Relaxed surfaces of MnMoO4 (C2/m)

Miller indices refer to the conventional cell with roughly a = 10.5 Å, b = 9.5 Å, c = 7.2 Å, beta = 106.3°. A slab's termination, or an adsorbate's site, needn't be the most stable one. Unless it was free, the lattice is the bulk crystal's, which may come from another functional.

A (110) slab with OH added as an adsorbate (HMn16Mo16O65, net moment 1 μB), relaxed in r2SCAN+U with the first 28 atoms held:
98
Lattice="8.9698 0 0 0.1161 11.104 0 0 0 26.8993" pbc="T T F"
O 0.302 4.261 6.254
O 4.839 9.819 6.261
O 6.197 1.379 6.427
O 6.327 4.161 6.382
O 1.77 6.933 6.425
O 1.901 9.713 6.383
O 3.275 1.259 6.484
O 7.826 6.802 6.495
O 0.43 1.191 6.608
O 3.106 4.339 6.618
O 4.978 6.749 6.598
O 7.647 9.884 6.598
Mn 7.934 2.689 6.669
Mn 3.506 8.24 6.671
Mn 4.598 2.864 6.774
Mn 0.172 8.417 6.773
Mo 1.89 0.312 7.036
Mo 1.613 5.192 6.977
Mo 6.431 5.863 7.037
Mo 6.161 10.741 6.976
O 8.111 2.656 8.731
O 1.323 5.256 8.705
O 3.683 8.198 8.733
O 5.885 10.799 8.707
O 2.044 0.133 8.769
O 4.548 3.222 8.814
O 6.572 5.684 8.771
O 0.106 8.787 8.811
Mo 8.315 2.414 10.449
Mo 4.132 3.119 10.506
Mo 3.884 7.973 10.453
Mo 8.688 8.671 10.511
O 3.984 1.35 10.837
O 0.797 1.54 10.843
O 2.598 3.891 10.809
Mn 1.173 5.443 10.801
Mn 6.805 5.601 10.847
O 8.531 6.888 10.786
O 5.332 7.082 10.81
O 7.154 9.445 10.799
Mn 5.719 10.983 10.808
Mn 2.268 0.065 10.853
O 6.939 1.487 11.036
O 2.509 7.048 11.05
O 8.426 4.064 11.248
O 3.993 9.633 11.236
O 5.393 4.062 11.381
O 0.998 9.634 11.352
O 5.465 0.143 13.031
O 1.032 5.682 13.031
O 6.984 5.703 13.144
O 2.449 0.163 13.249
O 8.444 8.299 13.238
O 8.286 0.335 13.481
O 3.905 2.718 13.454
Mn 8.617 4.148 13.549
O 3.842 5.878 13.48
O 5.634 8.23 13.546
O 6.881 2.868 13.554
Mn 5.274 4.333 13.582
O 2.442 8.413 13.596
Mn 4.174 9.719 13.558
Mn 0.835 9.878 13.555
Mo 6.761 1.09 13.857
O 1.132 2.662 13.941
Mo 2.323 6.629 13.872
Mo 7.1 7.369 13.905
Mo 2.605 1.758 14.139
O 6.448 0.97 15.569
O 8.536 4.256 15.607
O 5.04 4.669 15.632
O 2 6.473 15.584
O 7.352 7.198 15.624
O 4.455 9.605 15.611
O 0.603 10.09 15.63
O 2.994 1.414 15.827
Mo 8.97 3.95 17.275
Mo 4.591 9.468 17.349
O 1.53 3.087 17.363
Mo 4.858 4.624 17.373
Mo 0.413 10.145 17.37
Mn 6.31 1.363 17.611
Mn 1.899 6.905 17.629
Mn 7.532 7.098 17.689
Mn 2.955 1.599 17.806
O 4.728 2.849 17.799
O 6.037 8.572 17.8
O 7.903 10.971 17.811
O 3.419 5.491 17.877
O 0.298 8.404 17.925
O 3.188 8.547 17.898
O 1.636 0.005 18.008
O 4.575 0.078 17.961
O 7.718 2.909 17.957
O 6.255 5.465 18.046
O 0.185 5.616 18.008
O 2.853 1.853 19.574
H 2.185 1.246 19.915

A (110) slab with OH added as an adsorbate (HMn16Mo16O65, net moment 1 μB), relaxed in r2SCAN+U with the first 28 atoms held:
98
Lattice="8.9698 0 0 0.1161 11.104 0 0 0 26.8993" pbc="T T F"
O 0.302 4.261 6.254
O 4.839 9.819 6.261
O 6.197 1.379 6.427
O 6.327 4.161 6.382
O 1.77 6.933 6.425
O 1.901 9.713 6.383
O 3.275 1.259 6.484
O 7.826 6.802 6.495
O 0.43 1.191 6.608
O 3.106 4.339 6.618
O 4.978 6.749 6.598
O 7.647 9.884 6.598
Mn 7.934 2.689 6.669
Mn 3.506 8.24 6.671
Mn 4.598 2.864 6.774
Mn 0.172 8.417 6.773
Mo 1.89 0.312 7.036
Mo 1.613 5.192 6.977
Mo 6.431 5.863 7.037
Mo 6.161 10.741 6.976
O 8.111 2.656 8.731
O 1.323 5.256 8.705
O 3.683 8.198 8.733
O 5.885 10.799 8.707
O 2.044 0.133 8.769
O 4.548 3.222 8.814
O 6.572 5.684 8.771
O 0.106 8.787 8.811
Mo 8.314 2.415 10.449
Mo 4.132 3.121 10.506
Mo 3.884 7.975 10.453
Mo 8.69 8.672 10.511
O 3.984 1.353 10.84
O 0.796 1.54 10.845
O 2.597 3.891 10.809
Mn 1.174 5.445 10.801
Mn 6.804 5.602 10.849
O 8.531 6.891 10.79
O 5.332 7.082 10.807
O 7.158 9.447 10.801
Mn 5.719 10.982 10.808
Mn 2.27 0.067 10.855
O 6.938 1.488 11.035
O 2.508 7.051 11.051
O 8.425 4.065 11.246
O 3.993 9.636 11.234
O 5.391 4.063 11.384
O 1 9.636 11.352
O 5.466 0.144 13.029
O 1.04 5.68 13.028
O 6.987 5.705 13.146
O 2.453 0.166 13.257
O 8.463 8.294 13.252
O 8.285 0.33 13.484
O 3.906 2.715 13.472
O 3.847 5.884 13.48
O 5.648 8.238 13.523
O 6.883 2.867 13.55
Mn 8.619 4.15 13.55
Mn 5.275 4.333 13.584
O 2.45 8.416 13.596
Mn 4.181 9.719 13.569
Mn 0.842 9.88 13.555
Mo 6.761 1.089 13.857
Mo 2.326 6.632 13.87
Mo 7.105 7.372 13.904
O 1.131 2.662 13.952
Mo 2.603 1.758 14.155
O 6.444 0.968 15.567
O 8.506 4.267 15.604
O 5.013 4.655 15.632
O 2 6.475 15.581
O 7.336 7.207 15.625
O 4.488 9.582 15.615
O 0.644 10.11 15.634
O 2.985 1.407 15.845
Mo 8.938 3.959 17.274
O 1.496 3.109 17.354
Mo 4.836 4.603 17.372
Mo 4.612 9.443 17.356
Mo 0.444 10.161 17.372
Mn 6.304 1.351 17.61
Mn 1.897 6.908 17.625
Mn 7.533 7.085 17.688
Mn 2.955 1.595 17.823
O 4.687 2.82 17.786
O 6.046 8.535 17.826
O 7.926 10.974 17.797
O 3.408 5.483 17.882
O 0.315 8.423 17.92
O 3.186 8.548 17.898
O 1.663 0.039 18.019
O 4.62 0.04 17.973
O 7.691 2.903 17.95
O 6.243 5.433 18.035
O 0.165 5.631 18.006
O 2.889 1.866 19.594
H 2.284 1.224 19.984

A (110) slab with O added as an adsorbate (Mn16Mo16O65), relaxed in r2SCAN+U with the first 28 atoms held:
97
Lattice="8.9698 0 0 0.1161 11.104 0 0 0 26.8993" pbc="T T F"
O 0.302 4.261 6.254
O 4.839 9.819 6.261
O 6.197 1.379 6.427
O 6.327 4.161 6.382
O 1.77 6.933 6.425
O 1.901 9.713 6.383
O 3.275 1.259 6.484
O 7.826 6.802 6.495
O 0.43 1.191 6.608
O 3.106 4.339 6.618
O 4.978 6.749 6.598
O 7.647 9.884 6.598
Mn 7.934 2.689 6.669
Mn 3.506 8.24 6.671
Mn 4.598 2.864 6.774
Mn 0.172 8.417 6.773
Mo 1.89 0.312 7.036
Mo 1.613 5.192 6.977
Mo 6.431 5.863 7.037
Mo 6.161 10.741 6.976
O 8.111 2.656 8.731
O 1.323 5.256 8.705
O 3.683 8.198 8.733
O 5.885 10.799 8.707
O 2.044 0.133 8.769
O 4.548 3.222 8.814
O 6.572 5.684 8.771
O 0.106 8.787 8.811
Mo 8.32 2.42 10.449
Mo 4.137 3.119 10.509
Mo 3.901 7.975 10.451
Mo 8.684 8.691 10.513
O 3.982 1.341 10.8
O 0.802 1.541 10.835
O 2.599 3.896 10.775
Mn 1.185 5.454 10.793
Mn 6.811 5.605 10.847
O 5.359 7.098 10.789
O 7.158 9.469 10.837
Mn 5.716 11 10.803
Mn 2.253 0.04 10.859
O 8.529 6.924 10.858
O 6.955 1.486 11.048
O 2.542 7.043 11.078
O 8.428 4.078 11.235
O 3.999 9.637 11.228
O 5.409 4.079 11.36
O 0.971 9.608 11.412
O 5.435 0.19 13.037
O 1.088 5.66 12.989
O 2.428 0.154 13.167
O 3.852 2.792 13.244
O 6.983 5.704 13.16
O 5.693 8.303 13.416
Mn 8.609 4.179 13.524
O 3.893 5.916 13.55
Mn 4.179 9.735 13.545
O 8.243 0.27 13.619
O 6.883 2.864 13.558
Mn 5.272 4.322 13.584
O 8.529 8.226 13.569
O 2.472 8.429 13.63
Mn 0.852 9.878 13.741
O 1.072 2.665 13.792
Mo 6.731 1.097 13.899
Mo 2.336 6.636 13.856
Mo 2.577 1.805 13.959
Mo 7.047 7.359 13.959
O 1.952 6.438 15.549
O 6.323 1.034 15.594
O 2.987 1.528 15.632
O 8.586 4.264 15.592
O 4.573 9.599 15.595
O 5.009 4.499 15.693
O 6.994 7.115 15.688
O 0.859 10.227 15.839
Mo 8.928 3.967 17.285
Mo 4.531 9.477 17.337
Mo 4.789 4.578 17.428
O 1.497 3.145 17.49
Mn 6.263 1.388 17.624
Mn 1.858 6.876 17.565
O 0.141 8.249 17.589
Mo 0.476 10.293 17.568
Mn 2.957 1.63 17.686
Mn 7.342 7.044 17.712
O 3.013 8.655 17.751
O 7.894 11.057 17.769
O 7.64 2.935 17.92
O 3.353 5.489 17.872
O 5.888 8.529 17.935
O 4.535 0.077 17.96
O 4.663 2.85 18.01
O 0.091 5.621 18.031
O 6.157 5.429 18.134
O 1.565 0.263 18.263
O 0.419 8.864 18.912

A (110) slab with O added as an adsorbate (Mn16Mo16O65), relaxed in r2SCAN+U with the first 28 atoms held:
97
Lattice="8.9698 0 0 0.1161 11.104 0 0 0 26.8993" pbc="T T F"
O 0.302 4.261 6.254
O 4.839 9.819 6.261
O 6.197 1.379 6.427
O 6.327 4.161 6.382
O 1.77 6.933 6.425
O 1.901 9.713 6.383
O 3.275 1.259 6.484
O 7.826 6.802 6.495
O 0.43 1.191 6.608
O 3.106 4.339 6.618
O 4.978 6.749 6.598
O 7.647 9.884 6.598
Mn 7.934 2.689 6.669
Mn 3.506 8.24 6.671
Mn 4.598 2.864 6.774
Mn 0.172 8.417 6.773
Mo 1.89 0.312 7.036
Mo 1.613 5.192 6.977
Mo 6.431 5.863 7.037
Mo 6.161 10.741 6.976
O 8.111 2.656 8.731
O 1.323 5.256 8.705
O 3.683 8.198 8.733
O 5.885 10.799 8.707
O 2.044 0.133 8.769
O 4.548 3.222 8.814
O 6.572 5.684 8.771
O 0.106 8.787 8.811
Mo 8.312 2.415 10.449
Mo 4.131 3.12 10.506
Mo 3.886 7.976 10.453
Mo 8.69 8.675 10.511
O 3.984 1.351 10.836
O 0.792 1.536 10.847
O 2.593 3.887 10.801
Mn 1.176 5.447 10.8
O 8.529 6.897 10.806
O 5.336 7.085 10.8
O 7.161 9.452 10.813
Mn 5.716 10.983 10.81
Mn 2.268 0.064 10.858
Mn 6.801 5.601 10.852
O 6.935 1.488 11.032
O 2.515 7.048 11.056
O 8.421 4.067 11.244
O 3.994 9.638 11.231
O 5.386 4.068 11.386
O 0.996 9.628 11.365
O 5.453 0.155 13.036
O 1.058 5.667 13.016
O 2.445 0.167 13.243
O 6.982 5.7 13.154
O 8.492 8.267 13.324
O 3.88 2.73 13.443
O 8.269 0.312 13.513
O 6.878 2.862 13.548
Mn 8.614 4.154 13.537
O 3.858 5.893 13.531
O 5.668 8.253 13.476
Mn 5.271 4.327 13.594
O 2.462 8.42 13.598
Mn 4.186 9.718 13.573
Mn 0.845 9.879 13.574
Mo 6.75 1.089 13.872
O 1.108 2.656 13.946
Mo 2.322 6.636 13.874
Mo 7.095 7.367 13.919
Mo 2.59 1.762 14.134
O 6.415 0.988 15.58
O 8.479 4.304 15.584
O 1.958 6.49 15.577
O 7.25 7.2 15.649
O 4.556 9.555 15.608
O 4.993 4.568 15.664
O 0.702 10.134 15.66
O 2.986 1.411 15.82
O 1.458 3.133 17.322
Mo 8.902 3.979 17.253
Mo 4.798 4.588 17.4
Mo 4.625 9.435 17.354
Mo 0.478 10.186 17.395
Mn 6.303 1.342 17.628
Mn 1.87 6.931 17.62
Mn 7.515 7.091 17.71
Mn 2.957 1.597 17.795
O 7.945 10.985 17.779
O 4.607 2.807 17.878
O 7.643 2.922 17.913
O 3.378 5.5 17.862
O 0.316 8.444 17.929
O 6.032 8.517 17.882
O 3.161 8.577 17.857
O 4.646 0.03 17.951
O 1.675 0.099 18.05
O 0.131 5.647 17.998
O 6.198 5.43 18.051
O 2.907 1.844 19.591

A (110) slab with O added as an adsorbate (Mn16Mo16O65, net moment 2 μB), relaxed in r2SCAN+U with the first 28 atoms held:
97
Lattice="8.9698 0 0 0.1161 11.104 0 0 0 26.8993" pbc="T T F"
O 0.302 4.261 6.254
O 4.839 9.819 6.261
O 6.197 1.379 6.427
O 6.327 4.161 6.382
O 1.77 6.933 6.425
O 1.901 9.713 6.383
O 3.275 1.259 6.484
O 7.826 6.802 6.495
O 0.43 1.191 6.608
O 3.106 4.339 6.618
O 4.978 6.749 6.598
O 7.647 9.884 6.598
Mn 7.934 2.689 6.669
Mn 3.506 8.24 6.671
Mn 4.598 2.864 6.774
Mn 0.172 8.417 6.773
Mo 1.89 0.312 7.036
Mo 1.613 5.192 6.977
Mo 6.431 5.863 7.037
Mo 6.161 10.741 6.976
O 8.111 2.656 8.731
O 1.323 5.256 8.705
O 3.683 8.198 8.733
O 5.885 10.799 8.707
O 2.044 0.133 8.769
O 4.548 3.222 8.814
O 6.572 5.684 8.771
O 0.106 8.787 8.811
Mo 8.314 2.415 10.449
Mo 4.134 3.12 10.507
Mo 3.885 7.974 10.453
Mo 8.689 8.671 10.511
O 3.985 1.352 10.838
O 0.796 1.539 10.842
O 2.6 3.892 10.81
Mn 1.175 5.445 10.801
Mn 6.805 5.603 10.847
O 8.533 6.889 10.786
O 5.334 7.085 10.812
O 7.156 9.446 10.798
Mn 5.72 10.984 10.807
Mn 2.269 0.066 10.854
O 6.937 1.491 11.036
O 2.511 7.048 11.05
O 8.428 4.065 11.248
O 3.994 9.635 11.237
O 5.395 4.063 11.381
O 1.001 9.634 11.35
O 5.467 0.144 13.031
O 1.036 5.684 13.034
O 6.986 5.704 13.142
O 8.447 8.302 13.233
O 2.453 0.165 13.253
O 8.288 0.337 13.465
O 3.906 2.722 13.456
Mn 8.621 4.149 13.548
O 3.846 5.88 13.483
O 6.884 2.869 13.56
Mn 5.277 4.335 13.581
O 5.639 8.231 13.566
O 2.444 8.415 13.593
Mn 4.178 9.719 13.562
Mn 0.838 9.88 13.553
Mo 6.766 1.088 13.855
O 1.133 2.658 13.938
Mo 2.327 6.631 13.875
Mo 7.109 7.368 13.907
Mo 2.608 1.76 14.142
O 6.462 0.957 15.568
O 8.56 4.265 15.605
O 5.049 4.661 15.636
O 2.008 6.48 15.587
O 7.377 7.188 15.622
O 4.43 9.615 15.615
O 0.587 10.1 15.621
O 2.992 1.423 15.833
Mo 8.974 3.958 17.278
O 1.529 3.091 17.384
Mo 4.863 4.623 17.375
Mo 4.599 9.472 17.35
Mo 0.428 10.159 17.365
Mn 6.321 1.361 17.609
Mn 1.909 6.917 17.632
Mn 7.544 7.105 17.688
Mn 2.96 1.598 17.822
O 4.726 2.844 17.812
O 6.061 8.585 17.77
O 7.931 10.995 17.825
O 7.704 2.926 17.939
O 3.42 5.483 17.874
O 0.316 8.418 17.918
O 3.213 8.537 17.921
O 1.676 0.007 17.966
O 4.603 0.079 17.962
O 6.252 5.475 18.048
O 0.187 5.626 18.009
O 2.91 1.856 19.511

A (110) slab with O2H added as an adsorbate (HMn16Mo16O66, net moment 1 μB), relaxed in r2SCAN+U with the first 28 atoms held:
99
Lattice="8.9698 0 0 0.1161 11.104 0 0 0 26.8993" pbc="T T F"
O 0.302 4.261 6.254
O 4.839 9.819 6.261
O 6.197 1.379 6.427
O 6.327 4.161 6.382
O 1.77 6.933 6.425
O 1.901 9.713 6.383
O 3.275 1.259 6.484
O 7.826 6.802 6.495
O 0.43 1.191 6.608
O 3.106 4.339 6.618
O 4.978 6.749 6.598
O 7.647 9.884 6.598
Mn 7.934 2.689 6.669
Mn 3.506 8.24 6.671
Mn 4.598 2.864 6.774
Mn 0.172 8.417 6.773
Mo 1.89 0.312 7.036
Mo 1.613 5.192 6.977
Mo 6.431 5.863 7.037
Mo 6.161 10.741 6.976
O 8.111 2.656 8.731
O 1.323 5.256 8.705
O 3.683 8.198 8.733
O 5.885 10.799 8.707
O 2.044 0.133 8.769
O 4.548 3.222 8.814
O 6.572 5.684 8.771
O 0.106 8.787 8.811
Mo 8.314 2.418 10.45
Mo 4.133 3.122 10.507
Mo 3.886 7.974 10.453
Mo 8.688 8.674 10.511
O 3.984 1.354 10.838
O 0.795 1.541 10.842
O 2.598 3.893 10.808
Mn 1.175 5.446 10.802
O 8.53 6.895 10.801
O 5.335 7.084 10.807
O 7.156 9.449 10.807
Mn 5.717 10.986 10.807
Mn 2.268 0.065 10.858
Mn 6.805 5.603 10.851
O 6.939 1.49 11.038
O 2.512 7.049 11.054
O 8.424 4.07 11.244
O 3.995 9.636 11.233
O 5.392 4.066 11.384
O 0.994 9.631 11.36
O 5.461 0.15 13.028
O 1.04 5.683 13.027
O 2.447 0.164 13.228
O 6.986 5.706 13.156
O 8.459 8.293 13.295
O 8.277 0.327 13.497
O 3.904 2.723 13.464
O 3.845 5.885 13.495
O 5.639 8.241 13.527
O 6.884 2.872 13.55
Mn 8.616 4.158 13.553
Mn 5.272 4.334 13.588
O 2.451 8.42 13.602
Mn 4.178 9.725 13.567
Mn 0.84 9.882 13.569
Mo 6.755 1.095 13.858
O 1.12 2.665 13.918
Mo 2.322 6.635 13.874
Mo 7.091 7.372 13.922
Mo 2.592 1.759 14.124
O 6.429 0.985 15.568
O 8.54 4.262 15.616
O 5.053 4.67 15.643
O 1.987 6.478 15.583
O 7.3 7.201 15.647
O 4.5 9.623 15.618
O 0.673 10.132 15.651
O 2.952 1.4 15.811
Mo 8.973 3.968 17.286
O 1.551 3.141 17.375
Mo 4.863 4.634 17.383
Mo 4.595 9.487 17.359
Mo 0.419 10.161 17.384
Mn 6.313 1.377 17.605
Mn 1.898 6.922 17.622
Mn 7.523 7.113 17.706
Mn 2.946 1.638 17.816
O 4.733 2.86 17.82
O 6.02 8.573 17.843
O 7.889 10.971 17.792
O 3.428 5.514 17.881
O 0.29 8.419 17.927
O 3.164 8.585 17.875
O 4.583 0.091 17.981
O 7.734 2.906 17.965
O 0.177 5.639 18.013
O 1.6 0.025 18.1
O 6.262 5.466 18.061
O 2.908 1.887 19.672
H 1.285 1.084 20.116
O 1.597 2.008 20.108

A (110) slab with O2H added as an adsorbate (HMn16Mo16O66, net moment 1 μB), relaxed in r2SCAN+U with the first 28 atoms held:
99
Lattice="8.9698 0 0 0.1161 11.104 0 0 0 26.8993" pbc="T T F"
O 0.302 4.261 6.254
O 4.839 9.819 6.261
O 6.197 1.379 6.427
O 6.327 4.161 6.382
O 1.77 6.933 6.425
O 1.901 9.713 6.383
O 3.275 1.259 6.484
O 7.826 6.802 6.495
O 0.43 1.191 6.608
O 3.106 4.339 6.618
O 4.978 6.749 6.598
O 7.647 9.884 6.598
Mn 7.934 2.689 6.669
Mn 3.506 8.24 6.671
Mn 4.598 2.864 6.774
Mn 0.172 8.417 6.773
Mo 1.89 0.312 7.036
Mo 1.613 5.192 6.977
Mo 6.431 5.863 7.037
Mo 6.161 10.741 6.976
O 8.111 2.656 8.731
O 1.323 5.256 8.705
O 3.683 8.198 8.733
O 5.885 10.799 8.707
O 2.044 0.133 8.769
O 4.548 3.222 8.814
O 6.572 5.684 8.771
O 0.106 8.787 8.811
Mo 8.314 2.417 10.449
Mo 4.134 3.12 10.507
Mo 3.889 7.974 10.453
Mo 8.689 8.673 10.511
O 3.985 1.35 10.832
O 0.793 1.537 10.842
O 2.598 3.89 10.804
Mn 1.178 5.445 10.802
Mn 6.808 5.603 10.847
O 8.535 6.892 10.792
O 5.342 7.091 10.811
O 7.157 9.449 10.802
Mn 5.718 10.985 10.807
Mn 2.269 0.066 10.855
O 6.935 1.494 11.036
O 2.521 7.042 11.055
O 8.428 4.068 11.246
O 3.994 9.635 11.236
O 5.395 4.07 11.377
O 0.999 9.632 11.354
O 5.46 0.15 13.031
O 1.042 5.683 13.033
O 6.982 5.707 13.145
O 2.448 0.164 13.245
O 8.451 8.295 13.255
O 3.901 2.731 13.417
O 8.279 0.338 13.475
O 3.849 5.886 13.531
O 6.883 2.871 13.554
Mn 8.618 4.154 13.551
Mn 5.273 4.334 13.58
O 5.638 8.244 13.559
O 2.443 8.417 13.592
Mn 4.171 9.725 13.562
Mn 0.834 9.883 13.558
Mo 6.758 1.094 13.857
O 1.127 2.665 13.916
Mo 2.319 6.637 13.885
Mo 7.099 7.371 13.911
Mo 2.607 1.771 14.117
O 6.442 0.971 15.57
O 8.565 4.249 15.614
O 1.971 6.5 15.593
O 7.345 7.183 15.629
O 4.414 9.614 15.622
O 0.563 10.081 15.622
O 5.072 4.583 15.653
O 2.997 1.456 15.806
Mo 8.957 3.951 17.294
O 1.497 3.065 17.435
Mo 4.87 4.623 17.391
Mo 4.58 9.476 17.357
Mo 0.396 10.143 17.366
Mn 6.314 1.356 17.605
Mn 1.892 6.913 17.638
Mn 7.534 7.117 17.692
Mn 2.95 1.573 17.831
O 6.048 8.604 17.778
O 7.903 10.992 17.831
O 4.748 2.878 17.94
O 3.41 5.479 17.852
O 0.293 8.4 17.926
O 3.208 8.525 17.93
O 4.569 0.09 17.971
O 7.667 2.941 17.955
O 0.176 5.618 18.021
O 1.762 11.068 17.972
O 6.234 5.511 18.067
O 2.755 1.941 19.667
H 4.438 2.558 20.12
O 3.931 1.766 20.375

A (110) slab with O2H added as an adsorbate (HMn16Mo16O66, net moment 1 μB), relaxed in r2SCAN+U with the first 28 atoms held:
99
Lattice="8.9698 0 0 0.1161 11.104 0 0 0 26.8993" pbc="T T F"
O 0.302 4.261 6.254
O 4.839 9.819 6.261
O 6.197 1.379 6.427
O 6.327 4.161 6.382
O 1.77 6.933 6.425
O 1.901 9.713 6.383
O 3.275 1.259 6.484
O 7.826 6.802 6.495
O 0.43 1.191 6.608
O 3.106 4.339 6.618
O 4.978 6.749 6.598
O 7.647 9.884 6.598
Mn 7.934 2.689 6.669
Mn 3.506 8.24 6.671
Mn 4.598 2.864 6.774
Mn 0.172 8.417 6.773
Mo 1.89 0.312 7.036
Mo 1.613 5.192 6.977
Mo 6.431 5.863 7.037
Mo 6.161 10.741 6.976
O 8.111 2.656 8.731
O 1.323 5.256 8.705
O 3.683 8.198 8.733
O 5.885 10.799 8.707
O 2.044 0.133 8.769
O 4.548 3.222 8.814
O 6.572 5.684 8.771
O 0.106 8.787 8.811
Mo 8.316 2.416 10.449
Mo 4.136 3.119 10.507
Mo 3.885 7.973 10.453
Mo 8.688 8.671 10.511
O 3.987 1.35 10.834
O 0.797 1.538 10.837
O 2.602 3.893 10.809
Mn 1.176 5.443 10.802
Mn 6.806 5.603 10.845
O 8.533 6.889 10.786
O 5.334 7.086 10.819
O 7.154 9.446 10.797
Mn 5.72 10.985 10.807
Mn 2.27 0.064 10.854
O 6.939 1.492 11.04
O 2.51 7.047 11.049
O 8.429 4.066 11.247
O 3.995 9.632 11.239
O 0.999 9.633 11.35
O 5.4 4.063 11.378
O 5.47 0.14 13.032
O 1.027 5.694 13.037
O 6.987 5.704 13.141
O 2.453 0.16 13.239
O 8.439 8.308 13.233
O 3.914 2.722 13.434
O 8.29 0.34 13.467
Mn 8.614 4.154 13.549
O 3.839 5.875 13.479
O 6.882 2.87 13.574
Mn 5.273 4.336 13.579
O 5.636 8.227 13.615
O 2.442 8.414 13.592
Mn 4.177 9.719 13.566
Mn 0.838 9.881 13.557
Mo 6.766 1.086 13.859
O 1.128 2.669 13.863
Mo 2.323 6.632 13.876
Mo 7.114 7.363 13.917
Mo 2.598 1.77 14.106
O 6.463 0.94 15.571
O 8.632 4.227 15.619
O 5.068 4.683 15.636
O 2.007 6.482 15.59
O 7.418 7.158 15.623
O 4.377 9.641 15.627
O 0.583 10.099 15.624
O 2.941 1.47 15.806
Mo 8.966 3.958 17.314
Mo 4.868 4.622 17.374
Mo 4.591 9.474 17.356
Mo 0.433 10.154 17.37
Mn 6.324 1.348 17.61
O 1.508 3.088 17.551
Mn 1.911 6.92 17.626
Mn 7.539 7.11 17.689
O 6.072 8.599 17.728
Mn 2.982 1.601 17.825
O 4.746 2.841 17.782
O 7.95 11.01 17.846
O 3.403 5.455 17.868
O 0.317 8.408 17.919
O 4.607 0.071 17.993
O 7.672 2.947 17.956
O 0.175 5.625 18.042
O 3.236 8.509 17.952
O 1.814 11.071 17.969
O 6.239 5.492 18.066
O 2.852 1.773 19.689
H 2.182 3.481 20.003
O 3.068 3.089 20.074

A (110) slab with O2H added as an adsorbate (HMn16Mo16O66, net moment 1 μB), relaxed in r2SCAN+U with the first 28 atoms held:
99
Lattice="8.9698 0 0 0.1161 11.104 0 0 0 26.8993" pbc="T T F"
O 0.302 4.261 6.254
O 4.839 9.819 6.261
O 6.197 1.379 6.427
O 6.327 4.161 6.382
O 1.77 6.933 6.425
O 1.901 9.713 6.383
O 3.275 1.259 6.484
O 7.826 6.802 6.495
O 0.43 1.191 6.608
O 3.106 4.339 6.618
O 4.978 6.749 6.598
O 7.647 9.884 6.598
Mn 7.934 2.689 6.669
Mn 3.506 8.24 6.671
Mn 4.598 2.864 6.774
Mn 0.172 8.417 6.773
Mo 1.89 0.312 7.036
Mo 1.613 5.192 6.977
Mo 6.431 5.863 7.037
Mo 6.161 10.741 6.976
O 8.111 2.656 8.731
O 1.323 5.256 8.705
O 3.683 8.198 8.733
O 5.885 10.799 8.707
O 2.044 0.133 8.769
O 4.548 3.222 8.814
O 6.572 5.684 8.771
O 0.106 8.787 8.811
Mo 8.316 2.417 10.449
Mo 4.134 3.121 10.507
Mo 3.887 7.974 10.453
Mo 8.689 8.672 10.511
O 3.987 1.352 10.835
O 0.798 1.541 10.841
O 2.6 3.892 10.808
Mn 1.177 5.445 10.802
Mn 6.807 5.602 10.848
O 8.533 6.892 10.795
O 5.336 7.084 10.808
O 7.157 9.448 10.804
Mn 5.72 10.984 10.807
Mn 2.27 0.064 10.855
O 6.941 1.489 11.039
O 2.513 7.049 11.055
O 8.428 4.067 11.247
O 3.997 9.634 11.235
O 5.396 4.065 11.381
O 0.999 9.63 11.355
O 5.463 0.149 13.032
O 1.04 5.684 13.032
O 2.448 0.164 13.223
O 6.987 5.706 13.15
O 8.455 8.297 13.267
O 3.901 2.727 13.446
O 8.283 0.327 13.486
O 3.849 5.884 13.488
O 5.64 8.238 13.537
O 6.885 2.87 13.555
Mn 8.618 4.155 13.552
Mn 5.275 4.333 13.582
O 2.45 8.418 13.603
Mn 4.178 9.724 13.566
Mn 0.842 9.88 13.561
Mo 6.762 1.091 13.858
O 1.12 2.662 13.922
Mo 2.327 6.633 13.875
Mo 7.099 7.372 13.913
Mo 2.597 1.76 14.116
O 6.447 0.972 15.57
O 8.544 4.265 15.614
O 5.046 4.66 15.638
O 2.002 6.475 15.586
O 7.33 7.202 15.634
O 4.484 9.615 15.618
O 0.659 10.125 15.643
O 2.971 1.398 15.799
Mo 8.979 3.962 17.282
O 1.554 3.126 17.364
Mo 4.87 4.623 17.379
Mo 4.602 9.476 17.358
Mo 0.427 10.151 17.379
Mn 6.322 1.365 17.606
Mn 1.911 6.91 17.627
Mn 7.535 7.103 17.695
Mn 2.956 1.631 17.8
O 4.744 2.848 17.817
O 6.04 8.571 17.824
O 7.907 10.969 17.809
O 3.434 5.496 17.886
O 0.302 8.409 17.921
O 3.186 8.562 17.891
O 4.593 0.08 17.979
O 7.737 2.903 17.956
O 6.27 5.46 18.047
O 0.188 5.629 18.015
O 1.624 0.004 18.082
O 2.911 1.891 19.654
H 1.326 1.007 20.052
O 1.594 1.943 20.085
